Relaxed surfaces of Ba3MgRu2O9 (P63/mmc)

Miller indices refer to the conventional cell with roughly a = 5.8 Å, c = 14.1 Å. A slab's termination, or an adsorbate's site, needn't be the most stable one. Unless it was free, the lattice is the bulk crystal's, which may come from another functional.

A (20-23) slab (30 Ba, 10 Mg, 90 O and 20 Ru atoms, net moment 0.6 μB), relaxed in r2SCAN with the first 69 atoms held:
150
Lattice="5.7735 0 0 2.8867 32.0587 0 0 0 28.991" pbc="T T F"
Mg 2.887 27.38 12.113
Ba 5.773 9.828 12.25
O 1.4 4.561 12.319
O 4.374 4.561 12.319
O 2.887 9.942 12.253
O 5.773 20.626 12.252
Ba 2.887 20.693 12.345
O 4.374 25.936 12.32
O 7.173 25.936 12.32
O 4.473 23.119 12.592
O 7.074 23.119 12.592
Ru 5.773 24.677 12.568
Ba 2.887 7.051 12.665
O 5.773 6.973 12.811
Ru 2.887 0.438 12.936
Mg 5.773 18.78 13.218
Ru 5.773 5.064 13.499
O 5.773 30.587 13.624
O 1.3 14.442 13.843
O 4.473 14.442 13.843
Ba 2.887 30.51 13.77
Ru 5.773 12.883 13.867
O 1.487 0.94 14.117
O 4.287 0.94 14.117
O 1.4 11.625 14.116
O 4.374 11.625 14.116
Ba 2.887 16.868 14.091
O 5.773 16.934 14.183
O 2.887 27.619 14.182
Ba 5.773 27.733 14.186
Mg 2.887 10.181 14.322
O 5.773 3.427 14.462
O 1.4 8.737 14.529
O 4.374 8.737 14.529
O 4.287 19.421 14.528
O 7.26 19.421 14.528
Ba 2.887 24.687 14.459
O 5.773 24.801 14.463
Ba 2.887 3.494 14.554
O 1.3 5.92 14.802
O 4.473 5.92 14.802
Ru 5.773 7.478 14.778
Ba 5.773 21.91 14.875
O 2.887 21.833 15.021
Ru 5.773 15.298 15.146
Mg 5.773 1.581 15.427
Ru 2.887 19.923 15.709
O 5.773 13.388 15.834
Ba 2.887 13.311 15.98
Ru 2.887 27.743 16.077
O 4.187 29.302 16.053
O 7.36 29.302 16.053
O 4.374 15.8 16.326
O 7.173 15.8 16.326
O 4.287 26.485 16.325
O 7.26 26.485 16.325
Ba 5.773 31.727 16.3
O 2.887 10.42 16.392
Ba 5.773 10.534 16.395
O 2.887 31.794 16.393
Mg 5.773 25.04 16.532
O 1.487 2.222 16.738
O 4.287 2.222 16.738
Ba 2.887 7.488 16.669
O 5.773 7.602 16.672
O 2.887 18.287 16.671
O 4.287 23.596 16.739
O 7.26 23.596 16.739
Ba 5.773 18.353 16.763
O 1.432 6.835 8.06
O 4.341 6.835 8.06
O 2.887 9.169 8.427
Ba 5.773 9.175 8.358
Ru 2.887 7.247 9.013
Mg 2.887 20.983 9.234
O 1.572 16.684 9.533
O 4.201 16.684 9.533
O 2.887 19.177 9.616
O 1.478 13.885 9.729
O 4.295 13.885 9.729
Ru 2.887 15.087 9.657
Ba 5.773 18.97 9.81
Mg 5.773 12.483 10.014
O 4.366 21.759 10.024
O 7.181 21.759 10.024
O 2.887 5.56 10.07
O 1.425 10.981 10.075
O 4.348 10.981 10.075
Ba 5.773 5.993 10.2
Ru 2.887 9.772 10.308
O 1.584 8.197 10.408
O 4.19 8.197 10.408
O 5.773 24.136 10.623
Ru 2.887 17.561 10.658
Ba 2.887 24.177 10.679
Mg 2.887 4.008 11.264
Ru 5.773 22.279 11.256
Ba 5.773 15.577 11.503
O 2.887 15.679 11.474
O 4.48 31.615 11.734
O 7.067 31.615 11.734
Ru 5.773 30.04 11.808
O 2.887 2.115 11.947
Ba 2.887 12.705 11.924
O 4.282 18.17 11.876
O 7.265 18.17 11.876
O 4.378 28.814 11.86
O 7.169 28.814 11.86
Ba 5.773 1.794 12.015
O 5.773 12.74 11.986
O 4.21 20.768 16.995
O 7.337 20.768 16.995
Ru 2.887 22.305 17.031
Ba 5.773 4.709 17.104
O 2.887 4.682 17.186
Mg 2.887 16.307 17.397
Ru 2.887 30.154 17.423
Ru 2.887 2.753 17.95
O 2.887 28.173 18.047
Ba 5.773 28.258 18.105
O 1.583 12.146 18.237
O 4.19 12.146 18.237
Ru 2.887 10.606 18.278
Ba 2.887 25.386 18.428
O 1.486 9.344 18.519
O 4.288 9.344 18.519
Ba 5.773 14.26 18.503
O 4.282 30.641 18.471
O 7.265 30.641 18.471
O 2.887 14.76 18.612
O 5.773 25.218 18.624
Ba 5.773 1.099 18.842
O 2.887 1.152 18.814
Mg 5.773 7.894 18.785
Ba 5.773 22.739 18.794
O 1.486 6.435 18.896
O 4.288 6.435 18.896
O 2.887 22.638 18.87
O 1.546 3.639 19.22
O 4.227 3.639 19.22
Ru 2.887 5.123 19.18
Ru 2.887 13.043 19.673
O 2.887 11.077 20.242
Ba 5.773 10.896 20.357
Ba 2.887 8.138 20.617
O 1.446 13.444 20.632
O 4.328 13.444 20.632
O 5.773 8.151 20.816
Ba 5.773 5.448 20.895
O 2.887 5.501 21.033

A (11-26) slab (36 Ba, 12 Mg, 108 O and 24 Ru atoms), relaxed in r2SCAN:
180
Lattice="9.9999 0 0 0 22.376 0 0 0 28.5397" pbc="T T F"
O 4.332 10.659 7.972
O 0.438 21.981 8.041
O 3.065 20.815 8.83
O 1.789 9.682 8.901
Ba 9.863 2.044 8.967
O 5.037 2.372 9.027
Ba 6.569 9.93 9.047
O 8.32 12.957 9.014
Ba 8.223 21.006 9.119
O 7.439 1.325 9.508
Ru 3.384 10.334 9.451
O 9.446 15.954 9.468
Ru 1.497 21.457 9.453
O 4.254 8.516 9.68
O 9.125 8.687 9.713
O 0.633 19.7 9.679
O 2.244 0.974 9.755
Ru 6.545 3.039 9.848
O 5.749 4.833 9.823
O 2.602 12.199 9.825
Ru 8.376 14.494 9.837
O 5.807 19.806 9.808
Mg 5.146 6.733 9.945
Mg 9.841 17.896 9.968
Ba 4.833 0.044 10.329
O 8.344 3.704 10.461
Ba 0.164 11.173 10.531
O 6.736 7.572 10.576
O 8.202 18.602 10.639
O 0.033 0.024 10.723
Ba 3.423 3.604 10.663
Ba 1.674 7.776 10.735
O 4.939 11.189 10.681
Ba 1.758 14.748 10.719
O 6.892 14.978 10.801
Ba 3.336 18.951 10.78
Ru 8.388 8.128 11.291
O 0.868 2.651 11.437
O 9.278 13.924 11.413
Ru 6.58 19.236 11.386
O 2.334 21.375 11.445
O 4.023 6.295 11.504
O 9.24 6.43 11.471
O 7.597 10.052 11.539
O 2.629 10.198 11.489
O 0.926 17.46 11.521
Ru 1.626 0.857 11.636
O 5.94 2.665 11.569
Mg 9.838 4.458 11.617
Ru 3.41 12.051 11.609
O 4.169 13.838 11.588
O 5.713 17.559 11.553
O 7.406 21.122 11.608
Mg 5.13 15.615 11.703
O 3.312 1.491 12.333
O 1.672 5.227 12.341
O 3.29 16.41 12.325
Ba 8.283 1.449 12.364
Ba 6.719 5.298 12.439
Ba 4.98 9.031 12.434
O 9.87 9.027 12.374
O 1.738 12.711 12.413
Ba 6.638 12.663 12.404
O 5.13 20.154 12.481
Ba 9.98 20.179 12.503
Ba 8.312 16.523 12.707
Ru 3.263 5.85 13.193
O 7.586 7.98 13.219
Ru 1.725 17.043 13.218
O 4.099 4.138 13.295
O 4.178 11.642 13.343
O 9.119 11.576 13.321
O 0.891 15.343 13.33
O 7.401 19.115 13.297
O 5.887 0.344 13.381
O 0.895 0.491 13.367
Mg 4.992 2.204 13.372
O 9.087 4.063 13.378
Ru 8.325 9.852 13.402
Mg 0.013 13.426 13.36
O 2.517 7.728 13.468
O 5.857 15.269 13.489
O 2.466 18.928 13.467
Ru 6.686 21.003 13.472
O 4.758 6.722 14.249
Ba 9.969 6.747 14.217
Ba 1.67 10.49 14.152
O 6.717 10.451 14.245
Ba 3.365 21.617 14.159
O 8.321 21.624 14.231
O 6.679 3.018 14.309
O 8.283 14.191 14.295
O 0.242 17.92 14.291
Ba 5.031 17.895 14.322
Ba 1.635 3.025 14.38
Ba 3.33 14.152 14.388
Ru 8.314 3.639 15.067
O 2.534 5.713 15.073
O 9.143 9.373 15.051
Ru 6.675 14.79 15.138
O 2.483 16.914 15.072
Mg 0.008 0.062 15.168
O 4.105 1.775 15.173
O 9.113 1.922 15.159
O 7.599 5.527 15.243
O 4.109 9.299 15.21
Mg 4.987 11.216 15.179
O 0.822 13 15.197
O 5.881 13.066 15.219
O 0.901 20.504 15.245
O 5.913 20.579 15.162
Ru 3.275 7.599 15.322
O 7.414 16.662 15.321
Ru 1.737 18.792 15.347
Ba 6.688 8.119 15.833
Ba 5.02 4.463 16.036
O 9.87 4.488 16.059
O 3.262 11.931 16.127
Ba 8.362 11.978 16.135
Ba 0.021 15.611 16.106
Ba 8.281 19.344 16.101
O 1.688 0.775 16.207
Ba 6.717 0.817 16.175
O 1.71 8.232 16.215
O 5.13 15.615 16.166
O 3.328 19.415 16.199
Mg 9.87 9.027 16.837
Ru 3.373 1.409 16.904
O 7.594 3.52 16.932
Ru 1.59 12.591 16.931
Mg 5.162 20.184 16.923
O 9.287 7.083 16.987
O 4.074 7.182 17.019
O 0.831 10.804 16.952
O 7.403 14.589 17.001
O 0.977 18.347 17.036
O 9.059 21.977 16.971
O 2.666 3.267 17.095
O 5.722 10.718 17.127
O 2.371 14.444 17.05
O 5.759 18.212 17.069
O 4.132 21.991 17.103
Ru 8.42 5.406 17.154
Ru 6.612 16.514 17.249
O 8.108 9.664 17.739
O 4.967 2.242 17.817
Ba 1.664 5.691 17.759
Ba 3.241 9.894 17.821
Ba 3.326 16.866 17.805
O 6.798 6.04 17.901
O 0.062 13.453 17.859
Ba 1.576 21.038 17.877
Ba 4.836 13.468 18.009
O 8.264 17.07 17.963
O 6.656 20.938 18.079
Ba 0.167 2.222 18.211
Mg 5.159 6.746 18.572
Mg 9.854 17.909 18.594
O 9.193 4.836 18.732
Ru 6.624 10.148 18.703
O 2.398 12.443 18.715
O 9.25 19.809 18.717
Ru 8.455 21.603 18.691
O 2.756 1.292 18.785
O 5.874 15.955 18.827
O 4.367 4.941 18.861
O 0.746 16.126 18.86
O 7.561 0.941 19.031
Ru 3.503 3.184 19.087
O 5.554 8.687 19.072
Ru 1.617 14.308 19.088
Ba 6.777 3.636 19.421
O 6.68 11.684 19.526
Ba 8.432 14.712 19.493
O 9.963 22.27 19.513
Ba 5.137 0.222 19.573
O 3.212 14.96 19.639
O 1.935 3.827 19.709
O 4.562 2.661 20.498
O 0.668 13.983 20.568

A (20-21) slab (30 Ba, 10 Mg, 90 O and 20 Ru atoms, net moment 0.1 μB), relaxed in r2SCAN with the first 71 atoms held:
150
Lattice="5.7735 0 0 2.8867 28.7708 0 0 0 29.9562" pbc="T T F"
Mg 2.887 6.107 12.208
Ru 5.773 15.514 12.176
Ru 2.887 25.47 12.241
Ru 5.773 18.205 12.651
O 4.187 23.994 12.743
O 7.36 23.994 12.743
Ba 5.773 0.104 12.841
Ba 2.887 9.594 12.824
O 4.374 14.393 12.799
O 7.173 14.393 12.799
O 5.773 28.765 12.873
O 5.773 9.566 12.986
O 2.887 21.518 13.185
O 1.4 7.119 13.259
O 4.374 7.119 13.259
Ba 5.773 21.609 13.252
Mg 2.887 13.082 13.439
Ba 5.773 4.555 13.627
O 4.374 19.045 13.62
O 7.173 19.045 13.62
O 2.887 4.647 13.694
O 5.773 16.598 13.892
Ba 5.773 26.06 14.037
O 2.887 26.17 14.006
O 1.586 2.17 14.136
O 4.187 2.17 14.136
O 1.4 11.771 14.08
O 4.374 11.771 14.08
Ba 2.887 16.57 14.055
Ru 5.773 7.959 14.228
Ru 2.887 0.694 14.638
Ru 5.773 10.65 14.703
Mg 2.887 20.057 14.67
Ru 2.887 3.385 15.113
O 1.3 9.174 15.205
O 4.473 9.174 15.205
O 2.887 13.945 15.335
Ba 5.773 14.055 15.303
Ba 2.887 23.545 15.286
O 4.374 28.344 15.261
O 7.173 28.344 15.261
O 5.773 23.517 15.448
O 5.773 6.698 15.646
Ba 2.887 6.79 15.714
O 4.374 21.07 15.721
O 7.173 21.07 15.721
Mg 2.887 27.033 15.901
O 1.487 4.225 16.082
O 4.287 4.225 16.082
Ba 5.773 18.506 16.089
O 2.887 18.597 16.156
O 2.887 1.779 16.354
Ba 5.773 1.75 16.517
Ba 2.887 11.24 16.499
O 5.773 11.35 16.467
O 4.374 25.722 16.542
O 7.173 25.722 16.542
O 4.187 16.121 16.598
O 7.36 16.121 16.598
Ru 5.773 21.91 16.69
Mg 5.773 5.238 17.132
Ru 2.887 14.645 17.1
Ru 5.773 24.601 17.165
Ru 2.887 17.336 17.575
Ba 5.773 8.725 17.748
O 1.487 13.524 17.723
O 4.287 13.524 17.723
O 4.473 23.125 17.667
O 7.074 23.125 17.667
O 2.887 27.896 17.797
Ba 5.773 28.006 17.765
Ba 5.773 10.339 8.073
O 2.887 10.402 8.068
O 1.477 8.011 8.421
O 4.296 8.011 8.421
Ba 2.887 5.439 8.8
O 5.773 5.476 8.849
Ru 2.887 8.779 9.246
O 1.461 12.492 9.184
O 4.312 12.492 9.184
O 1.289 2.989 9.31
O 4.484 2.989 9.31
Ru 2.887 11.563 9.697
Ru 5.773 1.564 9.917
Ru 5.773 4.223 10.149
O 1.616 10.041 10.276
O 4.157 10.041 10.276
O 1.39 0.404 10.356
O 4.383 0.404 10.356
O 5.773 14.769 10.499
Ba 2.887 14.902 10.507
Ba 5.773 24.305 10.543
O 2.887 24.389 10.561
O 2.887 7.518 10.713
Ba 5.773 7.576 10.759
O 4.296 21.987 10.88
O 7.251 21.987 10.88
Mg 5.773 27.946 11.077
O 1.411 5.061 11.182
O 4.363 5.061 11.182
Ba 2.887 19.419 11.278
O 5.773 19.474 11.337
O 5.773 2.527 11.532
Ba 2.887 2.606 11.491
O 2.887 12.283 11.503
Ba 5.773 12.175 11.554
O 4.432 16.983 11.712
O 7.115 16.983 11.712
Ru 2.887 22.755 11.695
O 4.35 26.552 11.662
O 7.197 26.552 11.662
O 2.887 8.667 17.923
Ba 2.887 20.746 17.969
O 5.773 20.683 18.165
O 1.492 6.247 18.275
O 4.281 6.247 18.275
Ba 2.887 3.665 18.418
Mg 5.773 12.24 18.364
O 4.256 18.223 18.641
O 7.291 18.223 18.641
O 5.773 3.818 18.724
O 2.887 15.7 18.832
Ba 2.887 25.294 18.776
Ba 5.773 15.56 18.855
O 1.492 10.899 18.975
O 4.281 10.899 18.975
O 5.773 25.256 18.964
O 1.338 1.326 19.108
O 4.435 1.326 19.108
Mg 5.773 19.113 19.146
Ru 2.887 7.183 19.216
Ru 2.887 28.611 19.615
Ru 2.887 9.782 19.676
Ru 5.773 2.481 20.114
Ba 2.887 13.102 20.057
O 1.539 8.371 20.158
O 4.234 8.371 20.158
O 5.773 13.084 20.268
O 4.276 27.39 20.294
O 7.271 27.39 20.294
Mg 5.773 26.35 20.449
Ba 5.773 5.95 20.472
O 2.887 5.957 20.716
Ba 2.887 0.913 21.226
O 1.392 3.353 21.162
O 4.382 3.353 21.162
Ba 5.773 10.658 21.177
O 5.773 0.883 21.291
O 2.887 10.704 21.312
Mg 2.887 4.333 21.579

A (10-10) slab (12 Ba, 4 Mg, 36 O and 8 Ru atoms), relaxed in RPBE:
60
Lattice="5.8843 0 0 0 14.4408 0 0 0 25.9918" pbc="T T F"
O 2.942 10.874 8.051
Ba 0 11.131 8.122
Mg 0 7.38 8.394
O 1.562 8.393 8.546
O 4.322 8.393 8.546
O 1.542 13.209 8.925
O 4.343 13.209 8.925
Ru 2.942 9.43 9.44
O 0 5.897 9.554
Ru 2.942 12.175 9.597
Ba 2.942 1.083 9.72
O 0 1.258 9.778
Ba 2.942 5.919 9.782
O 1.595 10.693 10.288
O 4.289 10.693 10.288
O 1.389 3.608 10.561
O 4.495 3.608 10.561
O 2.942 8.325 11.072
Ru 0 2.32 11.271
Ru 0 4.907 11.272
O 2.942 13.16 11.328
Ba 0 13.27 11.335
Ba 0 8.594 11.441
O 1.41 6.029 12.021
O 4.475 6.029 12.021
O 1.424 1.249 12.155
O 4.46 1.249 12.155
O 0 3.708 12.884
Mg 2.942 7.221 12.95
Ba 2.942 10.832 12.948
Mg 2.942 0 13.042
Ba 2.942 3.611 13.044
O 0 10.928 13.108
O 1.424 8.469 13.837
O 4.46 8.469 13.837
O 1.41 13.249 13.97
O 4.475 13.249 13.97
Ba 0 1.374 14.551
O 2.942 5.939 14.664
Ba 0 6.05 14.657
Ru 0 9.541 14.72
Ru 0 12.128 14.72
O 2.942 1.104 14.92
O 1.389 10.828 15.431
O 4.495 10.828 15.431
O 1.595 3.473 15.704
O 4.289 3.473 15.704
O 0 8.478 16.214
Ba 2.942 13.139 16.21
Ba 2.942 8.303 16.272
Ru 2.942 4.955 16.395
O 0 13.117 16.438
Ru 2.942 2.209 16.551
O 1.542 5.989 17.067
O 4.343 5.989 17.067
O 1.562 1.173 17.446
O 4.322 1.173 17.446
Mg 0 0.16 17.598
O 2.942 3.654 17.941
Ba 0 3.911 17.87

A (10-10) slab with H added as an adsorbate (24 Ba, 1 H, 8 Mg, 72 O and 16 Ru atoms, net moment 1 μB), relaxed in RPBE with the first 64 atoms held:
121
Lattice="11.7685 0 0 0 14.4408 0 0 0 25.9918" pbc="T T F"
O 2.942 10.874 6.801
O 8.826 10.874 6.801
Ba 0 11.131 6.872
Ba 5.884 11.131 6.872
Mg 0 7.38 7.144
Mg 5.884 7.38 7.144
O 1.562 8.393 7.296
O 4.322 8.393 7.296
O 7.446 8.393 7.296
O 10.206 8.393 7.296
O 1.542 13.209 7.675
O 4.343 13.209 7.675
O 7.426 13.209 7.675
O 10.227 13.209 7.675
Ru 2.942 9.43 8.19
Ru 8.826 9.43 8.19
O 0 5.897 8.304
O 5.884 5.897 8.304
Ru 2.942 12.175 8.347
Ru 8.826 12.175 8.347
Ba 2.942 1.083 8.47
Ba 8.826 1.083 8.47
O 0 1.258 8.528
O 5.884 1.258 8.528
Ba 2.942 5.919 8.532
Ba 8.826 5.919 8.532
O 1.595 10.693 9.038
O 4.289 10.693 9.038
O 7.48 10.693 9.038
O 10.173 10.693 9.038
O 1.389 3.608 9.311
O 4.495 3.608 9.311
O 7.273 3.608 9.311
O 10.379 3.608 9.311
O 2.942 8.325 9.822
O 8.826 8.325 9.822
Ru 0 2.32 10.021
Ru 5.884 2.32 10.021
Ru 0 4.907 10.022
Ru 5.884 4.907 10.022
O 2.942 13.16 10.078
O 8.826 13.16 10.078
Ba 0 13.27 10.085
Ba 5.884 13.27 10.085
Ba 0 8.594 10.191
Ba 5.884 8.594 10.191
O 1.41 6.029 10.771
O 4.475 6.029 10.771
O 7.294 6.029 10.771
O 10.359 6.029 10.771
O 1.424 1.249 10.905
O 4.46 1.249 10.905
O 7.309 1.249 10.905
O 10.344 1.249 10.905
O 0 3.708 11.634
O 5.884 3.708 11.634
Mg 2.942 7.221 11.7
Mg 8.826 7.221 11.7
Ba 2.942 10.832 11.698
Ba 8.826 10.832 11.698
Mg 2.942 0 11.792
Mg 8.826 0 11.792
Ba 2.942 3.611 11.794
Ba 8.826 3.611 11.794
O 0.036 10.849 11.88
O 5.91 10.942 11.856
O 4.47 8.479 12.573
O 7.322 8.495 12.575
O 1.429 8.377 12.685
O 10.365 8.424 12.674
O 1.432 13.233 12.718
O 4.485 13.246 12.683
O 10.394 13.244 12.673
O 7.307 13.265 12.723
Ba 11.757 1.347 13.299
Ba 5.875 1.386 13.299
Ba 11.745 5.985 13.301
O 2.92 5.905 13.371
O 8.742 5.916 13.39
Ba 5.866 6.055 13.398
Ru 5.902 9.559 13.46
Ru 11.754 9.576 13.471
Ru 11.763 12.108 13.479
Ru 5.889 12.154 13.464
O 3.055 1.108 13.702
O 8.922 1.087 13.689
O 1.382 10.806 14.198
O 4.502 10.841 14.171
O 7.265 10.851 14.199
O 10.337 10.886 14.169
O 10.133 3.543 14.395
O 4.24 3.582 14.438
O 1.584 3.398 14.494
O 7.461 3.376 14.521
Ba 2.959 13.115 14.948
Ba 3.001 8.384 14.958
O 5.883 8.488 14.951
Ba 8.867 13.108 14.96
Ru 2.876 5.001 15.119
Ru 8.778 4.951 15.129
Ba 8.792 8.314 15.055
O 5.847 13.184 15.161
O 11.759 13.164 15.166
Ru 3.019 2.222 15.327
Ru 8.911 2.197 15.317
O 11.587 8.621 15.299
H 0.206 7.741 15.483
O 1.426 6.063 15.712
O 7.365 5.968 15.807
O 10.171 6.023 15.77
O 4.249 6.061 15.807
O 10.51 1.413 16.141
O 4.622 1.456 16.175
Mg 0.148 0.195 16.341
Mg 6.022 0.219 16.335
O 1.868 0.97 16.28
O 7.762 0.952 16.28
Ba 5.787 3.977 16.649
Ba 11.698 3.96 16.616
O 2.913 3.706 16.682
O 8.858 3.662 16.685

A (10-10) slab with H added as an adsorbate (24 Ba, 1 H, 8 Mg, 72 O and 16 Ru atoms, net moment 1 μB), relaxed in RPBE with the first 64 atoms held:
121
Lattice="11.7685 0 0 0 14.4408 0 0 0 25.9918" pbc="T T F"
O 2.942 10.874 6.801
O 8.826 10.874 6.801
Ba 0 11.131 6.872
Ba 5.884 11.131 6.872
Mg 0 7.38 7.144
Mg 5.884 7.38 7.144
O 1.562 8.393 7.296
O 4.322 8.393 7.296
O 7.446 8.393 7.296
O 10.206 8.393 7.296
O 1.542 13.209 7.675
O 4.343 13.209 7.675
O 7.426 13.209 7.675
O 10.227 13.209 7.675
Ru 2.942 9.43 8.19
Ru 8.826 9.43 8.19
O 0 5.897 8.304
O 5.884 5.897 8.304
Ru 2.942 12.175 8.347
Ru 8.826 12.175 8.347
Ba 2.942 1.083 8.47
Ba 8.826 1.083 8.47
O 0 1.258 8.528
O 5.884 1.258 8.528
Ba 2.942 5.919 8.532
Ba 8.826 5.919 8.532
O 1.595 10.693 9.038
O 4.289 10.693 9.038
O 7.48 10.693 9.038
O 10.173 10.693 9.038
O 1.389 3.608 9.311
O 4.495 3.608 9.311
O 7.273 3.608 9.311
O 10.379 3.608 9.311
O 2.942 8.325 9.822
O 8.826 8.325 9.822
Ru 0 2.32 10.021
Ru 5.884 2.32 10.021
Ru 0 4.907 10.022
Ru 5.884 4.907 10.022
O 2.942 13.16 10.078
O 8.826 13.16 10.078
Ba 0 13.27 10.085
Ba 5.884 13.27 10.085
Ba 0 8.594 10.191
Ba 5.884 8.594 10.191
O 1.41 6.029 10.771
O 4.475 6.029 10.771
O 7.294 6.029 10.771
O 10.359 6.029 10.771
O 1.424 1.249 10.905
O 4.46 1.249 10.905
O 7.309 1.249 10.905
O 10.344 1.249 10.905
O 0 3.708 11.634
O 5.884 3.708 11.634
Mg 2.942 7.221 11.7
Mg 8.826 7.221 11.7
Ba 2.942 10.832 11.698
Ba 8.826 10.832 11.698
Mg 2.942 0 11.792
Mg 8.826 0 11.792
Ba 2.942 3.611 11.794
Ba 8.826 3.611 11.794
O 0.014 10.91 11.84
O 5.898 10.92 11.856
O 10.329 8.404 12.639
O 4.444 8.468 12.587
O 7.297 8.467 12.575
O 1.41 8.447 12.679
O 4.485 13.224 12.685
O 10.379 13.241 12.693
O 1.41 13.295 12.728
O 7.309 13.25 12.713
Ba 5.877 1.376 13.298
Ba 11.754 1.372 13.293
O 2.878 5.922 13.405
O 8.724 5.899 13.402
Ba 5.861 6.03 13.397
Ba 11.727 6.052 13.394
Ru 0.017 9.622 13.404
Ru 5.887 9.54 13.465
Ru 0.027 12.142 13.478
Ru 5.897 12.134 13.46
O 3.065 1.083 13.694
O 8.925 1.078 13.695
O 10.387 10.835 14.145
O 4.517 10.832 14.189
O 7.276 10.824 14.183
O 1.442 10.886 14.17
O 4.258 3.542 14.414
O 10.132 3.536 14.405
O 7.458 3.347 14.533
O 1.591 3.356 14.515
Ba 3.007 8.278 15.006
Ba 8.787 8.284 14.976
O 5.874 8.467 14.956
Ba 2.995 13.099 14.958
Ba 8.872 13.103 14.951
Ru 2.89 4.938 15.14
Ru 8.767 4.93 15.142
O 11.748 8.593 15.192
O 11.751 13.134 15.196
O 5.877 13.159 15.16
Ru 3.041 2.186 15.32
Ru 8.92 2.184 15.324
O 7.352 5.944 15.814
O 1.469 5.954 15.794
O 4.269 6.009 15.812
O 10.15 6.012 15.781
H 0.084 9.325 15.824
O 10.534 1.414 16.141
O 4.647 1.413 16.153
Mg 0.167 0.191 16.334
Mg 6.053 0.191 16.335
O 1.903 0.927 16.282
O 7.795 0.92 16.297
Ba 11.684 3.943 16.638
O 2.959 3.647 16.695
O 8.855 3.643 16.701
Ba 5.799 3.942 16.657

A (10-10) slab (24 Ba, 8 Mg, 72 O and 16 Ru atoms), relaxed in RPBE with the first 64 atoms held:
120
Lattice="11.7685 0 0 0 14.4408 0 0 0 25.9918" pbc="T T F"
O 2.942 10.874 6.801
O 8.826 10.874 6.801
Ba 0 11.131 6.872
Ba 5.884 11.131 6.872
Mg 0 7.38 7.144
Mg 5.884 7.38 7.144
O 1.562 8.393 7.296
O 4.322 8.393 7.296
O 7.446 8.393 7.296
O 10.206 8.393 7.296
O 1.542 13.209 7.675
O 4.343 13.209 7.675
O 7.426 13.209 7.675
O 10.227 13.209 7.675
Ru 2.942 9.43 8.19
Ru 8.826 9.43 8.19
O 0 5.897 8.304
O 5.884 5.897 8.304
Ru 2.942 12.175 8.347
Ru 8.826 12.175 8.347
Ba 2.942 1.083 8.47
Ba 8.826 1.083 8.47
O 0 1.258 8.528
O 5.884 1.258 8.528
Ba 2.942 5.919 8.532
Ba 8.826 5.919 8.532
O 1.595 10.693 9.038
O 4.289 10.693 9.038
O 7.48 10.693 9.038
O 10.173 10.693 9.038
O 1.389 3.608 9.311
O 4.495 3.608 9.311
O 7.273 3.608 9.311
O 10.379 3.608 9.311
O 2.942 8.325 9.822
O 8.826 8.325 9.822
Ru 0 2.32 10.021
Ru 5.884 2.32 10.021
Ru 0 4.907 10.022
Ru 5.884 4.907 10.022
O 2.942 13.16 10.078
O 8.826 13.16 10.078
Ba 0 13.27 10.085
Ba 5.884 13.27 10.085
Ba 0 8.594 10.191
Ba 5.884 8.594 10.191
O 1.41 6.029 10.771
O 4.475 6.029 10.771
O 7.294 6.029 10.771
O 10.359 6.029 10.771
O 1.424 1.249 10.905
O 4.46 1.249 10.905
O 7.309 1.249 10.905
O 10.344 1.249 10.905
O 0 3.708 11.634
O 5.884 3.708 11.634
Mg 2.942 7.221 11.7
Mg 8.826 7.221 11.7
Ba 2.942 10.832 11.698
Ba 8.826 10.832 11.698
Mg 2.942 0 11.792
Mg 8.826 0 11.792
Ba 2.942 3.611 11.794
Ba 8.826 3.611 11.794
O 0.015 10.921 11.861
O 5.9 10.922 11.86
O 1.423 8.47 12.589
O 4.456 8.463 12.596
O 7.308 8.472 12.587
O 10.34 8.462 12.597
O 4.487 13.233 12.687
O 10.372 13.233 12.688
O 1.425 13.254 12.72
O 7.309 13.255 12.72
Ba 5.874 1.376 13.301
Ba 11.758 1.377 13.301
O 2.866 5.925 13.408
O 8.749 5.924 13.409
Ba 5.855 6.052 13.407
Ba 11.739 6.052 13.407
Ru 0.003 9.539 13.476
Ru 5.887 9.539 13.474
Ru 0.011 12.135 13.463
Ru 5.895 12.136 13.462
O 3.053 1.081 13.695
O 8.937 1.081 13.696
O 1.391 10.83 14.189
O 4.508 10.835 14.182
O 7.274 10.831 14.19
O 10.391 10.835 14.182
O 4.252 3.545 14.412
O 10.135 3.545 14.412
O 1.588 3.358 14.524
O 7.471 3.357 14.525
Ba 2.914 8.296 15.023
Ba 8.798 8.295 15.023
O 0.001 8.48 14.972
O 5.886 8.479 14.969
Ba 2.985 13.094 14.958
Ba 8.869 13.094 14.958
Ru 2.89 4.946 15.143
Ru 8.773 4.945 15.143
O 5.871 13.16 15.165
O 11.756 13.159 15.166
Ru 3.04 2.187 15.324
Ru 8.924 2.187 15.324
O 1.47 5.956 15.81
O 4.267 6.02 15.807
O 7.353 5.955 15.811
O 10.15 6.019 15.806
O 4.652 1.42 16.149
O 10.537 1.42 16.148
Mg 0.168 0.192 16.337
Mg 6.052 0.192 16.337
O 1.908 0.925 16.29
O 7.793 0.924 16.291
O 2.967 3.648 16.696
O 8.851 3.648 16.697
Ba 5.8 3.948 16.652
Ba 11.685 3.948 16.651
